Relaxed point defects in Y2NiSi3 (C2221)

Each is one defect in a periodic cell, named by the atoms that it adds and removes. Nearby atoms may have rearranged, and its site needn't be the most stable one. Unless it was free, the lattice is the bulk crystal's, which may come from another functional.

One Y vacancy (Ni8Si24Y15), relaxed in r2SCAN:
47
Lattice="-6.8902 2.8277 5.656 6.8902 -2.8277 5.656 -6.8902 14.1386 0" pbc="T T T"
Si -5.706 9.941 1.348
Y -6.886 12.748 1.41
Si -1.174 1.478 1.474
Si 2.338 0.001 2.81
Ni -2.337 2.814 2.836
Y -3.466 5.659 2.844
Si -4.56 8.469 2.848
Ni -2.336 8.48 2.82
Y -3.447 11.296 2.831
Si -1.16 4.208 4.128
Y -0.01 1.406 4.228
Y 0.014 7.044 4.228
Si -1.181 9.847 4.172
Si -8.068 12.673 4.161
Si 1.193 4.206 4.324
Y -6.899 9.87 4.258
Si -5.713 12.668 4.301
Si -5.728 7.036 4.366
Y -3.432 2.835 5.649
Ni -4.538 5.633 5.636
Y 3.432 -0.014 5.655
Ni 2.333 2.826 5.654
Si -2.314 5.648 5.654
Si -9.229 8.479 5.664
Y -3.431 8.476 5.653
Y -10.319 11.325 5.654
Ni -4.563 11.308 5.669
Si -2.341 11.313 5.67
Ni -11.457 14.133 5.653
Si -9.238 14.15 5.65
Si 1.167 1.463 6.994
Si -5.712 4.308 7.004
Si -5.712 9.941 7.017
Y 0.002 4.26 7.074
Si -1.171 7.122 7.141
Si -8.072 9.94 7.129
Y -6.898 12.738 7.067
Si -1.188 1.454 7.152
Si 2.333 0.018 8.481
Ni -2.334 2.841 8.487
Y -3.448 5.658 8.484
Si -4.557 8.489 8.49
Ni -2.338 8.473 8.482
Y -3.452 11.323 8.485
Si -1.189 4.204 9.832
Y 0.003 1.404 9.91
Si -5.716 12.677 9.968

One Ni vacancy (Ni7Si24Y16), relaxed in r2SCAN:
47
Lattice="-6.8902 2.8277 5.656 6.8902 -2.8277 5.656 -6.8902 14.1386 0" pbc="T T T"
Si -5.714 9.952 1.351
Y -6.887 12.754 1.421
Si -1.178 1.464 1.493
Si 2.344 0.016 2.841
Ni -2.326 2.824 2.838
Y -3.463 5.634 2.833
Si -4.549 8.467 2.813
Ni -2.336 8.475 2.813
Y -3.456 11.309 2.832
Si -1.18 4.185 4.176
Y 0 7.042 4.232
Si -1.183 9.84 4.163
Y -6.89 9.862 4.239
Si -8.066 12.681 4.168
Y 0.001 1.401 4.255
Si 1.175 4.216 4.294
Si -5.704 7.029 4.324
Si -5.711 12.671 4.305
Ni -4.56 5.649 5.65
Si -9.237 8.485 5.65
Y -10.331 11.321 5.636
Y 3.452 -0.01 5.677
Y -3.443 2.823 5.661
Si -2.34 5.646 5.658
Y -3.441 8.486 5.652
Ni -4.555 11.332 5.652
Si -2.34 11.304 5.661
Ni -11.449 14.116 5.655
Si -9.231 14.147 5.656
Si 1.169 1.442 7.023
Si -5.712 4.287 6.991
Si -5.704 9.963 6.985
Si -1.186 1.468 7.147
Y -0.007 4.258 7.065
Y -6.894 7.102 7.068
Si -1.178 7.117 7.143
Si -8.069 9.94 7.133
Y -6.89 12.745 7.069
Si 2.34 -0.013 8.491
Ni -2.328 2.845 8.482
Y -3.457 5.675 8.475
Si -4.549 8.494 8.475
Ni -2.329 8.491 8.475
Y -3.462 11.312 8.486
Si -1.179 4.196 9.833
Y -0.001 1.393 9.896
Si -5.718 12.661 9.984

One Si vacancy (Ni8Si23Y16), relaxed in r2SCAN:
47
Lattice="-6.8902 2.8277 5.656 6.8902 -2.8277 5.656 -6.8902 14.1386 0" pbc="T T T"
Si -5.715 9.95 1.35
Y -6.897 12.744 1.412
Si -1.178 1.463 1.489
Si 2.339 -0.007 2.817
Ni -2.308 2.841 2.822
Y -3.437 5.676 2.826
Si -4.553 8.486 2.838
Ni -2.335 8.5 2.842
Y -3.449 11.309 2.828
Y 0.014 1.395 4.239
Si -1.172 4.19 4.176
Y 0.001 7.05 4.237
Si -1.175 9.855 4.181
Si -8.071 12.67 4.166
Si 1.198 4.218 4.289
Si -5.729 7.015 4.304
Y -6.927 9.849 4.268
Si -5.71 12.666 4.311
Y 3.464 0.002 5.635
Ni 2.268 2.825 5.648
Ni -4.569 5.661 5.646
Si -9.232 14.132 5.65
Y -3.429 2.83 5.656
Si -2.345 5.655 5.661
Y -3.451 8.485 5.654
Y -10.317 11.306 5.679
Ni -4.565 11.311 5.657
Si -2.347 11.319 5.657
Ni -11.448 14.13 5.657
Si 1.202 1.443 7.021
Si -5.709 4.289 6.984
Y -6.914 7.12 7.047
Si -5.724 9.962 7.002
Si -1.17 1.454 7.129
Y 0.004 4.255 7.076
Si -1.183 7.126 7.141
Y -6.883 12.746 7.075
Si -8.075 9.951 7.15
Si 2.369 -0.004 8.492
Ni -2.334 2.816 8.458
Y -3.449 5.636 8.479
Si -4.536 8.499 8.474
Ni -2.325 8.471 8.495
Y -3.444 11.315 8.482
Si -1.192 4.193 9.819
Y 0.004 1.404 9.887
Si -5.707 12.672 9.977
